Relaxed surfaces of Zn2AlO2N (Cmc21)

Miller indices refer to the conventional cell with roughly a = 9.6 Å, b = 5.6 Å, c = 5.2 Å. A slab's termination, or an adsorbate's site, needn't be the most stable one. Unless it was free, the lattice is the bulk crystal's, which may come from another functional.

A (010) slab (8 Al, 8 N, 16 O and 16 Zn atoms), relaxed in r2SCAN+rVV10:
48
Lattice="5.1575 0 0 0 9.4375 0 0 0 23.3689" pbc="T T F"
N 3.284 0 6.869
O 3.141 3.269 7.191
O 3.141 6.169 7.191
Al 4.954 0 7.358
Zn 5.004 3.209 7.417
Zn 5.004 6.229 7.417
Zn 2.586 1.517 7.749
Zn 2.586 7.921 7.749
O 0.571 1.466 7.931
O 0.571 7.972 7.931
Al 2.578 4.719 8.025
N 0.742 4.719 8.148
N 3.324 4.719 9.742
O 3.148 1.462 9.87
Al 5.154 4.719 9.866
O 3.148 7.975 9.87
Zn 5.152 1.511 9.962
Zn 5.152 7.926 9.962
O 0.571 3.247 10.727
Zn 2.61 3.188 10.681
O 0.571 6.191 10.727
Zn 2.61 6.249 10.681
Al 2.593 0 10.764
N 0.754 0 10.897
N 3.333 0 12.471
Al 0.014 0 12.605
O 3.15 3.247 12.642
O 3.15 6.191 12.642
Zn 0.031 3.188 12.688
Zn 0.031 6.249 12.688
Zn 2.573 1.511 13.407
Zn 2.573 7.926 13.407
O 0.569 1.462 13.499
Al 2.576 4.719 13.503
O 0.569 7.975 13.499
N 0.746 4.719 13.627
N 3.321 4.719 15.221
Al 5.157 4.719 15.343
O 3.149 1.466 15.438
O 3.149 7.972 15.438
Zn 0.007 1.517 15.62
Zn 0.007 7.921 15.62
Al 2.375 0 16.011
Zn 2.426 3.209 15.952
Zn 2.426 6.229 15.952
O 0.562 3.269 16.178
O 0.562 6.169 16.178
N 0.705 0 16.499

A (010) slab (12 Al, 12 N, 24 O and 24 Zn atoms), relaxed in r2SCAN+rVV10 with the first 24 atoms held:
72
Lattice="5.1575 0 0 0 9.4375 0 0 0 28.8858" pbc="T T F"
N 3.3 0 12.487
Al 5.136 0 12.565
Zn 5.153 3.213 12.649
Zn 5.153 6.225 12.649
O 3.116 3.254 12.654
O 3.116 6.184 12.654
O 0.537 1.465 13.473
Zn 2.574 1.506 13.478
Zn 2.574 7.932 13.478
O 0.537 7.972 13.473
N 0.721 4.719 13.64
Al 2.558 4.719 13.563
N 3.3 4.719 15.245
Al 5.136 4.719 15.323
O 3.116 1.465 15.413
Zn 5.153 1.506 15.408
Zn 5.153 7.932 15.408
O 3.116 7.972 15.413
Zn 2.574 3.213 16.237
O 0.537 3.254 16.231
O 0.537 6.184 16.231
Zn 2.574 6.225 16.237
Al 2.558 0 16.321
N 0.721 0 16.399
N 3.256 0 6.876
O 3.117 3.268 7.19
O 3.117 6.17 7.19
Al 4.93 0 7.35
Zn 4.981 3.208 7.404
Zn 4.981 6.23 7.404
Zn 2.565 1.518 7.763
Zn 2.565 7.92 7.763
O 0.546 1.466 7.925
O 0.546 7.971 7.925
Al 2.554 4.719 8.025
N 0.717 4.719 8.136
N 3.297 4.719 9.742
O 3.121 1.464 9.878
Zn 5.124 1.514 9.947
Al 5.127 4.719 9.85
Zn 5.124 7.924 9.947
O 3.121 7.973 9.878
O 0.545 3.249 10.716
Zn 2.592 3.192 10.703
O 0.545 6.188 10.716
Zn 2.592 6.245 10.703
Al 2.571 0 10.779
N 0.729 0 10.877
N 3.307 0 18.008
Al 5.15 0 18.106
Zn 0.013 3.192 18.183
O 3.124 3.249 18.17
Zn 0.013 6.245 18.183
O 3.124 6.188 18.17
Zn 2.546 1.514 18.939
Zn 2.546 7.924 18.939
O 0.543 1.464 19.008
Al 2.548 4.719 19.036
O 0.543 7.973 19.008
N 0.718 4.719 19.143
N 3.296 4.719 20.75
Al 5.133 4.719 20.861
O 3.125 1.466 20.961
O 3.125 7.971 20.961
Zn 5.143 1.518 21.123
Zn 5.143 7.92 21.123
Al 2.351 0 21.535
Zn 2.402 3.208 21.481
Zn 2.402 6.23 21.481
O 0.538 3.268 21.696
O 0.538 6.17 21.696
N 0.677 0 22.01
